Relaxed structures: C2/m TaTe2(20-1) on C2/c LaNbO4(22-1)

3 cells of TaTe2(20-1) on 2 of LaNbO4(22-1), with [112] along [114]; the film is strained by +4.7% and −4.0% in the plane and +0.4% along its normal. The learned potential PET-MAD placed the film on the substrate, for up to three pairs of terminations. DFT then relaxed up to 6 Å on each side of the interface, with the rest of the substrate held and the rest of the film rigid, and the same atoms of each slab alone.

The interface (24 La, 24 Nb, 96 O, 18 Ta and 36 Te atoms), relaxed in r2SCAN+rVV10:
198
Lattice="6.5147 7.8739 0 -7.0901 7.8739 0 0 0 44.8" pbc="T T F"
O -4.929 7.774 6.844
O 1.873 7.774 6.844
O 0.297 2.491 7.757
O 0.009 10.364 7.757
O -2.241 8.271 7.926
O 4.561 8.271 7.926
O -2.263 3.755 8.078
O -2.551 11.629 8.078
Nb -1.336 2.11 8.452
La 2.167 3.86 8.537
Nb -4.564 7.867 8.537
Nb 2.239 7.867 8.537
Nb -1.624 9.983 8.452
La 1.88 11.734 8.537
La -1.353 6.08 8.573
La -1.641 13.954 8.573
O -3.709 6.147 8.935
O 3.094 6.147 8.935
O -6.306 7.464 9.236
O 0.496 7.464 9.236
O -4.171 9.689 9.213
O 2.632 9.689 9.213
O 0.176 4.456 9.836
O -0.111 12.33 9.836
O -1.108 1.825 10.278
O -1.396 9.699 10.278
O -1.769 6.434 10.82
O 5.033 6.434 10.82
O 2.733 4.317 10.867
O 2.446 12.191 10.867
O -4.299 7.765 11.2
O 2.504 7.765 11.2
Nb -3.504 6.074 11.445
Nb 3.298 6.074 11.445
La -6.784 8.08 11.533
La 0.018 8.08 11.533
La -3.391 10.014 11.632
La 3.412 10.014 11.632
Nb 0.369 4.144 11.668
Nb 0.081 12.018 11.668
O 1.194 2.456 12.049
O 0.907 10.33 12.049
O 0.948 5.864 12.25
O 0.66 13.738 12.25
O -1.357 3.862 12.27
O -1.645 11.736 12.27
O -1.957 8.493 12.963
O 4.846 8.493 12.963
O -3.266 5.842 13.262
O 3.536 5.842 13.262
O -6.167 8.452 13.969
O 0.636 8.452 13.969
O -3.877 10.518 13.953
O 2.925 10.518 13.953
O 0.655 4.026 14.194
O 0.367 11.9 14.194
Nb 1.478 2.327 14.521
Nb 1.19 10.201 14.521
La -1.834 4.301 14.623
La -2.122 12.175 14.623
La -5.215 6.273 14.682
La 1.587 6.273 14.682
Nb -1.725 8.248 14.785
Nb 5.078 8.248 14.785
O -0.902 6.549 15.112
O -1.189 14.423 15.112
O -0.883 2.123 15.336
O -1.17 9.997 15.336
O -3.459 7.93 15.353
O 3.343 7.93 15.353
O -3.783 4.733 16.043
O 3.019 4.733 16.043
O 1.71 2.082 16.342
O 1.422 9.956 16.342
O -1.19 4.692 17.05
O -5.704 6.758 17.033
O 1.099 6.758 17.033
O -1.478 12.566 17.05
O -1.459 8.139 17.274
O 5.343 8.139 17.274
Nb -0.636 6.441 17.601
Nb -0.924 14.315 17.601
La -3.948 8.415 17.704
La 2.854 8.415 17.704
La -0.239 2.513 17.762
La -0.526 10.387 17.762
Nb -3.551 4.487 17.865
Nb 3.252 4.487 17.865
O -3.015 10.662 18.192
O 3.787 10.662 18.192
O 1.517 4.17 18.433
O -2.997 6.236 18.416
O 3.806 6.236 18.416
O 1.229 12.044 18.433
O -5.897 8.846 19.124
O 0.906 8.846 19.124
O -0.404 6.195 19.423
O -0.692 14.069 19.423
O -0.713 2.932 20.144
O 3.497 8.823 20.148
O -0.991 10.796 20.129
O -3.301 8.829 20.156
O -3.255 4.367 20.344
O 3.53 4.351 20.341
Nb 4.066 10.547 20.741
Nb -2.719 10.551 20.74
La 0.754 12.524 20.745
La 1.038 4.654 20.765
La 4.435 6.625 20.833
La -2.369 6.629 20.875
Nb -5.66 8.621 20.942
Nb 1.137 8.628 20.95
O -4.855 6.932 21.245
O 1.928 6.922 21.245
O 2.007 2.478 21.531
O 1.729 10.369 21.497
O -0.293 0.4 21.571
O -0.597 8.28 21.569
O -0.971 4.995 22.109
O -1.296 12.823 22.051
O 4.259 10.246 22.578
O -2.521 10.254 22.58
O 3.965 7.205 23.128
O 1.511 12.844 23.079
O 1.798 4.991 23.173
O -2.869 7.221 23.263
O 1.395 8.575 23.414
O -5.428 8.527 23.529
Nb -4.644 6.753 23.793
Nb 2.203 6.831 23.751
Nb -0.712 4.725 23.931
La -0.977 8.632 23.88
La 5.792 8.62 23.869
La -4.516 10.81 23.895
La 2.298 10.861 23.928
Nb -1.06 12.574 23.877
O 0.168 3.049 24.254
O -0.102 10.964 24.269
O -0.052 6.457 24.399
O -0.418 14.279 24.36
O -2.358 4.411 24.616
O -2.678 12.255 24.633
O -4.417 6.506 25.515
O 2.588 6.961 25.464
Te -0.308 4.542 27.34
Te -2.612 7.173 27.274
Te 0.893 7.969 27.303
Te -1.367 10.446 27.301
Te -4.981 9.727 27.353
Te 3.238 5.172 27.546
Te 4.776 8.802 27.724
Te 2.399 11.456 27.706
Te 0.081 14.048 27.809
Ta 0.239 2.642 29.229
Ta -2.17 5.338 29.202
Ta 1.111 6.104 29.281
Ta 4.781 6.416 29.284
Ta -4.36 7.845 29.259
Ta 2.335 9.091 29.281
Ta -3.176 10.85 29.328
Ta -0.006 11.653 29.298
Ta -1.091 8.493 29.388
Te -2.158 2.894 30.681
Te -4.507 5.489 30.73
Te -6.823 8.141 30.706
Te 1.764 3.892 31.017
Te -0.736 6.416 31.244
Te 2.939 7.223 31.176
Te -1.776 12.442 31.236
Te -3.05 9.017 31.32
Te 0.595 9.849 31.259
Te -0.484 4.211 34.076
Te -2.848 6.836 34.076
Te 4.786 8.729 34.093
Te -5.211 9.46 34.076
Te 2.423 11.354 34.093
Te 0.06 13.979 34.093
Te 3.34 5.15 34.589
Te 0.977 7.774 34.589
Te -1.387 10.399 34.589
Ta -0.025 2.256 36.013
Ta -2.388 4.881 36.013
Ta 5.337 6.868 36.004
Ta -4.751 7.506 36.013
Ta 2.973 9.492 36.004
Ta 0.61 12.117 36.004
Ta 0.928 5.369 36.065
Ta -1.436 7.993 36.065
Ta -3.799 10.618 36.065
Te 2.933 7.092 37.492
Te 0.569 9.717 37.492
Te -1.794 12.342 37.492
Te -2.075 2.809 37.911
Te -4.439 5.434 37.911
Te -6.802 8.058 37.911
Te 1.548 3.564 38.014
Te -0.815 6.189 38.014
Te -3.179 8.814 38.014

The strained slab of C2/m TaTe2(20-1) alone (18 Ta and 36 Te atoms), relaxed in r2SCAN+rVV10:
54
Lattice="6.5147 7.8739 0 -7.0901 7.8739 0 0 0 24" pbc="T T F"
Te 0.882 7.948 6.639
Te -1.4 10.499 6.636
Te -0.393 4.506 6.682
Te -2.726 7.115 6.66
Te -5.061 9.725 6.705
Te 3.191 5.201 6.884
Te 4.697 8.81 7.163
Te 2.353 11.455 7.157
Te 0.011 14.05 7.179
Ta 0.187 2.629 8.601
Ta -2.18 5.305 8.627
Ta 1.021 6.075 8.639
Ta -4.464 7.853 8.638
Ta -3.239 10.86 8.647
Ta 4.704 6.447 8.68
Ta -1.107 8.476 8.653
Ta 2.255 9.09 8.675
Ta -0.056 11.643 8.685
Te 0.196 0.274 10.116
Te -2.21 2.89 10.092
Te -4.56 5.496 10.116
Te 1.714 3.888 10.371
Te -0.781 6.453 10.624
Te 2.847 7.209 10.565
Te -3.077 9.024 10.631
Te 0.504 9.825 10.632
Te -1.842 12.436 10.594
Te -0.547 4.204 13.445
Te -2.91 6.829 13.445
Te -5.274 9.453 13.445
Te 4.724 8.722 13.462
Te 2.36 11.347 13.462
Te -0.003 13.971 13.462
Te 3.277 5.143 13.957
Te 0.914 7.767 13.957
Te -1.449 10.392 13.957
Ta -0.087 2.249 15.382
Ta -2.451 4.874 15.382
Ta 0.865 5.361 15.433
Ta 5.274 6.86 15.373
Ta -4.814 7.498 15.382
Ta -1.499 7.986 15.433
Ta 2.91 9.485 15.373
Ta -3.862 10.61 15.433
Ta 0.547 12.11 15.373
Te 2.87 7.085 16.86
Te 0.506 9.71 16.86
Te -1.857 12.334 16.86
Te -2.138 2.802 17.279
Te -4.501 5.426 17.279
Te -6.865 8.051 17.279
Te 1.485 3.557 17.383
Te -0.878 6.182 17.383
Te -3.242 8.806 17.383
